Relaxed structures from a DFT study of the reaction O-SiMe3* + SiH2Cl2 → O-SiH2Cl* + SiMe3Cl (inhibitor's displacement; following O-H* + SiMe3(NMe2) → O-SiMe3* + HNMe2; the grafted Si is bonded to one O of the surface) on α-cristobalite SiO2(101) with 4.9 single silanols per nm²

They can include metastable forms and reference structures, such as a clean host or a free molecule. Learned potentials proposed many of the starting structures, and made any amorphous part.

A slab (C3Cl2H26O64Si34), relaxed in r2SCAN+rVV10 with the first 40 atoms held:
129
Lattice="12.8567 0 0 -2.0524 12.6918 0 0 0 25" pbc="T T F"
H 7.08 2.814 6
H 3.353 5.987 6
H -0.375 9.16 6
H 8.755 12.333 6
H 1.73 0.184 6.474
H 10.859 3.357 6.474
H 7.132 6.53 6.474
H 3.405 9.703 6.474
O 5.86 1.102 7.332
O 2.133 4.275 7.332
O 11.262 7.448 7.332
O 7.535 10.621 7.332
Si 6.589 2.542 7.355
Si 2.862 5.715 7.355
Si -0.866 8.888 7.355
Si 8.264 12.061 7.355
Si 2.254 0.294 7.843
O 9.266 0.518 7.774
Si 11.383 3.467 7.843
O 5.539 3.691 7.774
Si 7.656 6.64 7.843
O 1.812 6.864 7.774
Si 3.929 9.813 7.843
O 10.942 10.037 7.774
O 0 2.816 7.898
O 9.129 5.989 7.898
O 5.402 9.162 7.898
O 1.675 12.335 7.898
Si 5.232 0.017 8.345
O 2.383 1.84 8.29
Si 1.505 3.19 8.345
O 11.512 5.013 8.29
Si 10.634 6.363 8.345
O 7.785 8.186 8.29
Si 6.907 9.536 8.345
O 4.058 11.358 8.29
O 7.806 2.577 8.414
O 4.078 5.75 8.414
O 0.351 8.923 8.414
O 9.48 12.096 8.414
Si 9.109 1.721 8.849
Si 10.775 11.237 8.846
O 10.409 2.678 8.864
Si 5.378 4.891 8.852
O 6.68 5.848 8.863
Si 1.65 8.064 8.854
O 2.952 9.021 8.864
O -0.776 12.19 8.867
O 5.258 0.645 9.832
O 1.53 3.833 9.825
O 10.666 7.016 9.818
O 6.906 10.168 9.833
O 8.948 1.145 10.347
O 5.199 4.301 10.346
O 10.531 10.65 10.329
O 1.461 7.483 10.35
O 9.211 5.35 11.217
Si 4.609 0.407 11.288
O 0.14 2.149 11.271
Si 0.888 3.586 11.277
Si 9.994 6.765 11.256
O 5.48 8.541 11.316
Si 6.266 9.955 11.299
O 1.759 11.692 11.272
O 3.599 1.627 11.621
O -0.15 4.773 11.626
O 8.97 7.964 11.597
O 5.272 11.172 11.658
Si 11.074 10.823 11.84
Si 9.445 1.376 11.871
Si 5.696 4.526 11.872
Si 1.948 7.69 11.883
O -0.318 10.171 11.972
O 10.914 0.758 12.128
O 7.167 3.91 12.114
O 3.414 7.065 12.117
O 9.569 2.945 12.226
O 5.81 6.094 12.221
O -1.634 12.383 12.232
O 2.06 9.253 12.266
Si 1.195 10.615 12.345
O 5.768 0.432 12.414
Si 12.472 1.083 12.374
O 2.053 3.622 12.399
Si 8.71 4.304 12.354
O 11.155 6.778 12.384
Si 4.954 7.453 12.403
O 7.458 9.976 12.399
O 8.395 0.614 12.828
Si 3.379 2.764 12.753
O 4.656 3.748 12.839
Si -0.382 5.919 12.75
O 0.894 6.907 12.836
Si 8.758 9.082 12.75
O 10.05 10.057 12.835
Si 5.063 12.313 12.797
O 8.929 4.987 13.82
O 1.29 11.285 13.8
O -0.138 1.691 13.873
O 5.113 8.031 13.908
H 0.791 1.723 14.149
O 3.017 2.074 14.186
H 9.828 4.932 14.171
O -0.746 5.232 14.184
H 6.01 8.169 14.234
O 8.432 8.364 14.174
H 8.735 7.457 14.293
O 4.807 11.698 14.268
H -0.298 4.414 14.419
H 8.91 12.189 14.431
H 3.58 1.353 14.485
H 5.558 11.468 14.827
H 1.488 8.398 15.124
H -1.165 9.935 15.147
H 3.026 9.246 15.285
Si 1.139 10.832 15.395
H -1.175 11.667 15.479
Cl 9.735 1.832 15.66
C 1.998 9.208 15.652
C -0.691 10.722 15.74
Si 8.561 12.687 15.767
H 2.922 12.418 16.008
H 3.378 0.414 16.401
C 1.925 12.191 16.395
Cl 7.202 11.339 16.542
H 11.743 0.063 16.706
H 2.026 8.942 16.711
H -0.899 10.518 16.793
H 2.038 11.886 17.439

A slab (C3Cl2H26O64Si34), relaxed in r2SCAN+rVV10 with the first 40 atoms held:
129
Lattice="12.8567 0 0 -2.0524 12.6918 0 0 0 25" pbc="T T F"
H 7.08 2.814 6
H 3.353 5.987 6
H -0.375 9.16 6
H 8.755 12.333 6
H 1.73 0.184 6.474
H 10.859 3.357 6.474
H 7.132 6.53 6.474
H 3.405 9.703 6.474
O 5.86 1.102 7.332
O 2.133 4.275 7.332
O 11.262 7.448 7.332
O 7.535 10.621 7.332
Si 6.589 2.542 7.355
Si 2.862 5.715 7.355
Si -0.866 8.888 7.355
Si 8.264 12.061 7.355
Si 2.254 0.294 7.843
O 9.266 0.518 7.774
Si 11.383 3.467 7.843
O 5.539 3.691 7.774
Si 7.656 6.64 7.843
O 1.812 6.864 7.774
Si 3.929 9.813 7.843
O 10.942 10.037 7.774
O 0 2.816 7.898
O 9.129 5.989 7.898
O 5.402 9.162 7.898
O 1.675 12.335 7.898
Si 5.232 0.017 8.345
O 2.383 1.84 8.29
Si 1.505 3.19 8.345
O 11.512 5.013 8.29
Si 10.634 6.363 8.345
O 7.785 8.186 8.29
Si 6.907 9.536 8.345
O 4.058 11.358 8.29
O 7.806 2.577 8.414
O 4.078 5.75 8.414
O 0.351 8.923 8.414
O 9.48 12.096 8.414
Si 9.102 1.719 8.847
O 10.41 2.669 8.866
Si 5.381 4.894 8.851
O 6.681 5.851 8.862
Si 1.65 8.065 8.853
O 2.953 9.019 8.864
Si 10.776 11.239 8.853
O -0.774 12.19 8.866
O 5.261 0.632 9.838
O 1.533 3.786 9.846
O 10.674 7.01 9.822
O 6.933 10.187 9.817
O 8.868 1.145 10.335
O 1.454 7.482 10.348
O 5.213 4.335 10.356
O 10.547 10.683 10.353
O 9.291 5.274 11.209
O 5.478 8.499 11.202
Si 4.618 0.399 11.3
O 0.138 2.122 11.339
Si 0.916 3.542 11.315
Si 10.029 6.713 11.264
Si 6.265 9.913 11.252
O 1.744 11.694 11.278
O 3.639 1.633 11.645
O -0.109 4.75 11.639
O 8.969 7.875 11.626
O 5.25 11.108 11.619
Si 9.399 1.316 11.851
Si 5.717 4.549 11.881
Si 1.946 7.69 11.878
Si 11.054 10.832 11.883
O 10.86 0.647 11.986
O -0.33 10.2 12.032
O 7.19 3.933 12.11
O 3.421 7.075 12.098
O 9.556 2.87 12.265
O 5.827 6.116 12.269
O 2.053 9.253 12.26
O 5.782 0.382 12.426
Si 12.369 1.066 12.393
O 2.08 3.584 12.435
Si 8.745 4.262 12.359
O 11.188 6.747 12.39
Si 4.959 7.474 12.351
O 7.441 9.895 12.362
Si 1.197 10.623 12.364
O -1.705 12.373 12.363
Si 8.745 9.025 12.74
O 8.371 0.554 12.832
Si 3.424 2.756 12.798
O 4.678 3.779 12.838
Si -0.348 5.89 12.763
O 0.914 6.898 12.843
O 10.029 10.005 12.832
Si 5.063 12.227 12.78
O 12.441 1.803 13.84
O 8.974 4.964 13.814
O 5.13 8.198 13.805
O 1.363 11.277 13.819
H 9.88 4.926 14.153
O -0.698 5.196 14.195
H 6.017 8.181 14.188
O 8.395 8.352 14.186
O 4.934 11.526 14.233
O 3.196 2.088 14.252
H 8.716 7.457 14.345
H 4.804 10.572 14.258
H -0.266 4.357 14.389
H 3.785 1.373 14.506
H 7.898 11.199 14.465
H 12.049 1.357 14.6
H 1.353 8.427 15.149
H -1.173 10.163 15.197
H 2.946 9.132 15.419
Si 1.182 10.884 15.425
H -1.059 11.897 15.525
C 1.895 9.191 15.714
C -0.644 10.919 15.783
Si 8.215 11.163 15.897
H 3.096 12.334 15.998
H 9.388 10.359 16.257
H 3.611 0.443 16.413
Cl 10.677 0.423 16.439
C 2.091 12.18 16.401
H 1.833 8.922 16.771
H -0.856 10.732 16.839
Cl 6.611 10.476 16.951
H 2.202 11.869 17.443

A slab (C3Cl2H26O64Si34), relaxed in r2SCAN+rVV10 with the first 40 atoms held:
129
Lattice="12.8567 0 0 -2.0524 12.6918 0 0 0 25" pbc="T T F"
H 7.08 2.814 6
H 3.353 5.987 6
H -0.375 9.16 6
H 8.755 12.333 6
H 1.73 0.184 6.474
H 10.859 3.357 6.474
H 7.132 6.53 6.474
H 3.405 9.703 6.474
O 5.86 1.102 7.332
O 2.133 4.275 7.332
O 11.262 7.448 7.332
O 7.535 10.621 7.332
Si 6.589 2.542 7.355
Si 2.862 5.715 7.355
Si -0.866 8.888 7.355
Si 8.264 12.061 7.355
Si 2.254 0.294 7.843
O 9.266 0.518 7.774
Si 11.383 3.467 7.843
O 5.539 3.691 7.774
Si 7.656 6.64 7.843
O 1.812 6.864 7.774
Si 3.929 9.813 7.843
O 10.942 10.037 7.774
O 0 2.816 7.898
O 9.129 5.989 7.898
O 5.402 9.162 7.898
O 1.675 12.335 7.898
Si 5.232 0.017 8.345
O 2.383 1.84 8.29
Si 1.505 3.19 8.345
O 11.512 5.013 8.29
Si 10.634 6.363 8.345
O 7.785 8.186 8.29
Si 6.907 9.536 8.345
O 4.058 11.358 8.29
O 7.806 2.577 8.414
O 4.078 5.75 8.414
O 0.351 8.923 8.414
O 9.48 12.096 8.414
Si 10.776 11.237 8.85
Si 9.108 1.72 8.851
O 10.408 2.677 8.863
Si 5.379 4.893 8.854
O 6.68 5.848 8.863
Si 1.649 8.065 8.852
O 2.952 9.02 8.865
O -0.774 12.189 8.866
O 5.243 0.618 9.845
O 1.532 3.835 9.823
O 10.666 7.014 9.819
O 6.928 10.181 9.822
O 1.451 7.483 10.347
O 10.542 10.661 10.339
O 8.932 1.153 10.35
O 5.197 4.325 10.356
O 0.123 2.134 11.232
O 9.211 5.347 11.22
O 5.468 8.526 11.234
Si 4.609 0.399 11.312
Si 0.874 3.569 11.266
Si 9.997 6.762 11.258
Si 6.262 9.94 11.267
O 1.741 11.693 11.342
O 3.613 1.631 11.636
O -0.168 4.753 11.614
O 8.98 7.964 11.601
O 5.254 11.151 11.612
Si 9.419 1.374 11.88
Si 5.684 4.544 11.887
Si 1.933 7.675 11.881
Si 11.055 10.84 11.862
O -0.34 10.185 12.028
O 10.89 0.752 12.116
O 7.155 3.931 12.131
O 3.411 7.072 12.106
O 9.546 2.941 12.251
O 5.802 6.112 12.258
O 2.036 9.233 12.287
O -1.654 12.4 12.26
O 5.775 0.415 12.43
Si 12.44 1.1 12.364
O 2.035 3.607 12.391
Si 8.702 4.311 12.365
O 11.161 6.77 12.383
Si 4.949 7.478 12.361
O 7.426 9.938 12.389
Si 1.179 10.602 12.399
Si -0.389 5.891 12.747
O 8.358 0.618 12.825
Si 3.368 2.769 12.761
O 4.634 3.77 12.845
O 0.897 6.87 12.832
Si 8.742 9.078 12.755
O 10.016 10.075 12.843
Si 5.07 12.27 12.778
O -0.196 1.781 13.829
O 8.926 5.011 13.822
O 5.119 8.168 13.828
O 1.312 11.206 13.885
H 0.71 1.767 14.17
O 3.003 2.09 14.197
H 9.824 4.954 14.176
O -0.752 5.199 14.176
H 6.016 8.199 14.188
O 8.418 8.347 14.173
O 4.946 11.571 14.23
H 8.731 7.442 14.286
H 4.759 10.626 14.256
H -0.356 4.345 14.379
H 3.554 1.368 14.513
H 0.073 8.454 14.86
H -1.155 9.715 14.952
H 10.829 11.961 15.056
H 3.059 9.031 15.235
C -0.24 9.343 15.416
Si 1.141 10.596 15.43
Cl 7.977 11.915 15.379
C 2.714 9.767 15.967
H 2.068 0.024 16.114
H 3.513 10.492 16.133
Si 9.854 12 16.156
H -0.481 9.022 16.433
C 0.804 12.074 16.512
H 1.709 12.679 16.619
H 2.552 9.234 16.908
H 10.037 10.881 17.098
Cl 12.176 1.049 17.197
H 0.506 11.773 17.52

A slab (ClH17O64Si33), relaxed in r2SCAN+rVV10 with the first 40 atoms held:
115
Lattice="12.8567 0 0 -2.0524 12.6918 0 0 0 25" pbc="T T F"
H 7.08 2.814 6
H 3.353 5.987 6
H -0.375 9.16 6
H 8.755 12.333 6
H 1.73 0.184 6.474
H 10.859 3.357 6.474
H 7.132 6.53 6.474
H 3.405 9.703 6.474
O 5.86 1.102 7.332
O 2.133 4.275 7.332
O 11.262 7.448 7.332
O 7.535 10.621 7.332
Si 6.589 2.542 7.355
Si 2.862 5.715 7.355
Si -0.866 8.888 7.355
Si 8.264 12.061 7.355
Si 2.254 0.294 7.843
O 9.266 0.518 7.774
Si 11.383 3.467 7.843
O 5.539 3.691 7.774
Si 7.656 6.64 7.843
O 1.812 6.864 7.774
Si 3.929 9.813 7.843
O 10.942 10.037 7.774
O 0 2.816 7.898
O 9.129 5.989 7.898
O 5.402 9.162 7.898
O 1.675 12.335 7.898
Si 5.232 0.017 8.345
O 2.383 1.84 8.29
Si 1.505 3.19 8.345
O 11.512 5.013 8.29
Si 10.634 6.363 8.345
O 7.785 8.186 8.29
Si 6.907 9.536 8.345
O 4.058 11.358 8.29
O 7.806 2.577 8.414
O 4.078 5.75 8.414
O 0.351 8.923 8.414
O 9.48 12.096 8.414
Si 5.38 4.894 8.85
Si 10.775 11.238 8.849
Si 9.104 1.719 8.85
O 10.408 2.672 8.864
O 6.681 5.85 8.863
Si 1.65 8.065 8.853
O 2.952 9.021 8.864
O -0.774 12.188 8.866
O 5.247 0.633 9.84
O 1.535 3.802 9.838
O 10.671 7.007 9.823
O 6.937 10.187 9.818
O 8.889 1.144 10.341
O 10.539 10.658 10.337
O 5.206 4.327 10.351
O 1.464 7.496 10.355
O 9.265 5.303 11.228
O 5.487 8.51 11.21
Si 4.616 0.404 11.307
O 0.088 2.142 11.277
Si 0.888 3.549 11.291
Si 10.019 6.735 11.268
Si 6.274 9.926 11.259
O 1.753 11.689 11.294
O -0.123 4.764 11.625
O 8.979 7.917 11.617
O 5.253 11.121 11.615
O 3.62 1.625 11.658
Si 9.408 1.325 11.863
Si 5.714 4.547 11.873
Si 1.952 7.689 11.888
Si 11.049 10.826 11.862
O 10.875 0.677 12.029
O -0.335 10.181 12.008
O 7.181 3.924 12.108
O 3.431 7.088 12.112
O 9.555 2.886 12.259
O 5.828 6.113 12.253
O 2.051 9.252 12.291
Si 1.181 10.607 12.348
O -1.662 12.382 12.276
O 5.785 0.399 12.424
Si 12.404 1.066 12.366
O 2.047 3.562 12.419
Si 8.733 4.27 12.364
O 11.183 6.761 12.391
Si 4.974 7.478 12.355
O 7.439 9.923 12.38
O 8.369 0.563 12.833
Si 3.406 2.769 12.788
O 4.667 3.781 12.833
Si -0.356 5.897 12.759
O 0.917 6.891 12.842
Si 8.745 9.051 12.752
O 10.027 10.035 12.834
Si 5.062 12.234 12.782
O -0.282 1.742 13.835
O 8.949 4.954 13.829
O 5.173 8.183 13.813
O 1.304 11.268 13.815
H 9.846 4.896 14.184
O -0.708 5.195 14.185
H 6.073 8.165 14.166
O 8.384 8.345 14.174
H 4.895 10.56 14.246
O 4.87 11.523 14.223
O 3.175 2.127 14.261
H 8.763 7.478 14.348
H -0.26 4.368 14.394
H 0.237 1.247 14.479
H 3.958 1.92 14.776
Si 1.045 11.439 15.396
Cl -0.935 11.916 15.726
H 1.863 12.547 15.916
H 1.296 10.176 16.111

A slab (ClH17O64Si33), relaxed in r2SCAN+rVV10 with the first 40 atoms held:
115
Lattice="12.8567 0 0 -2.0524 12.6918 0 0 0 25" pbc="T T F"
H 7.08 2.814 6
H 3.353 5.987 6
H -0.375 9.16 6
H 8.755 12.333 6
H 1.73 0.184 6.474
H 10.859 3.357 6.474
H 7.132 6.53 6.474
H 3.405 9.703 6.474
O 5.86 1.102 7.332
O 2.133 4.275 7.332
O 11.262 7.448 7.332
O 7.535 10.621 7.332
Si 6.589 2.542 7.355
Si 2.862 5.715 7.355
Si -0.866 8.888 7.355
Si 8.264 12.061 7.355
Si 2.254 0.294 7.843
O 9.266 0.518 7.774
Si 11.383 3.467 7.843
O 5.539 3.691 7.774
Si 7.656 6.64 7.843
O 1.812 6.864 7.774
Si 3.929 9.813 7.843
O 10.942 10.037 7.774
O 0 2.816 7.898
O 9.129 5.989 7.898
O 5.402 9.162 7.898
O 1.675 12.335 7.898
Si 5.232 0.017 8.345
O 2.383 1.84 8.29
Si 1.505 3.19 8.345
O 11.512 5.013 8.29
Si 10.634 6.363 8.345
O 7.785 8.186 8.29
Si 6.907 9.536 8.345
O 4.058 11.358 8.29
O 7.806 2.577 8.414
O 4.078 5.75 8.414
O 0.351 8.923 8.414
O 9.48 12.096 8.414
Si 9.101 1.719 8.846
Si 10.773 11.238 8.849
O 10.409 2.67 8.865
Si 5.379 4.891 8.859
O 6.681 5.846 8.864
Si 1.651 8.072 8.865
O 2.959 9.016 8.862
O -0.775 12.188 8.867
O 5.344 0.642 9.82
O 10.661 7.002 9.823
O 6.925 10.17 9.826
O 1.512 3.78 9.854
O 8.866 1.135 10.329
O 10.518 10.669 10.338
O 5.191 4.324 10.363
O 1.458 7.591 10.4
O 1.778 11.626 11.124
Si 4.632 0.34 11.223
O 9.242 5.288 11.219
O 5.541 8.445 11.245
O 0.04 2.155 11.315
Si 0.885 3.539 11.324
Si 10 6.719 11.261
Si 6.275 9.89 11.271
O 3.594 1.548 11.487
O 8.959 7.903 11.611
O 5.227 11.066 11.625
O -0.063 4.786 11.701
Si 9.355 1.312 11.857
Si 5.66 4.486 11.908
Si 1.917 7.793 11.947
Si 11.022 10.838 11.863
O 10.813 0.643 12.036
O -0.346 10.237 11.995
O 7.154 3.926 12.134
O 3.391 7.188 12.164
O 9.516 2.869 12.256
O 5.697 6.037 12.349
Si 1.155 10.719 12.319
O -1.723 12.391 12.303
O 5.719 0.317 12.419
Si 12.331 1.07 12.374
O 2.065 3.458 12.435
Si 8.711 4.264 12.367
O 11.16 6.744 12.382
Si 4.954 7.468 12.408
O 1.999 9.345 12.426
O 7.448 9.928 12.383
Si 3.402 2.589 12.704
O 8.301 0.556 12.813
O 4.651 3.606 12.827
Si -0.36 5.938 12.803
Si 8.741 9.035 12.751
O 10.028 10.013 12.836
Si 5.026 12.189 12.783
O 0.884 6.967 12.876
O 1.218 11.634 13.652
O 12.503 1.775 13.829
O 8.955 4.954 13.824
O 5.183 8.193 13.85
O 3.194 1.696 14.049
H 9.862 4.917 14.16
O -0.748 5.302 14.242
H 6.09 8.196 14.187
O 8.38 8.325 14.171
O 4.892 11.5 14.235
H 8.736 7.444 14.331
H 4.792 10.542 14.27
H 12.231 1.3 14.617
Si 3.262 0.182 14.714
H -0.121 4.724 14.7
H 1.884 2.803 15.151
H 2.03 0.067 15.521
H 4.487 0.103 15.522
Cl 1.399 3.587 16.059
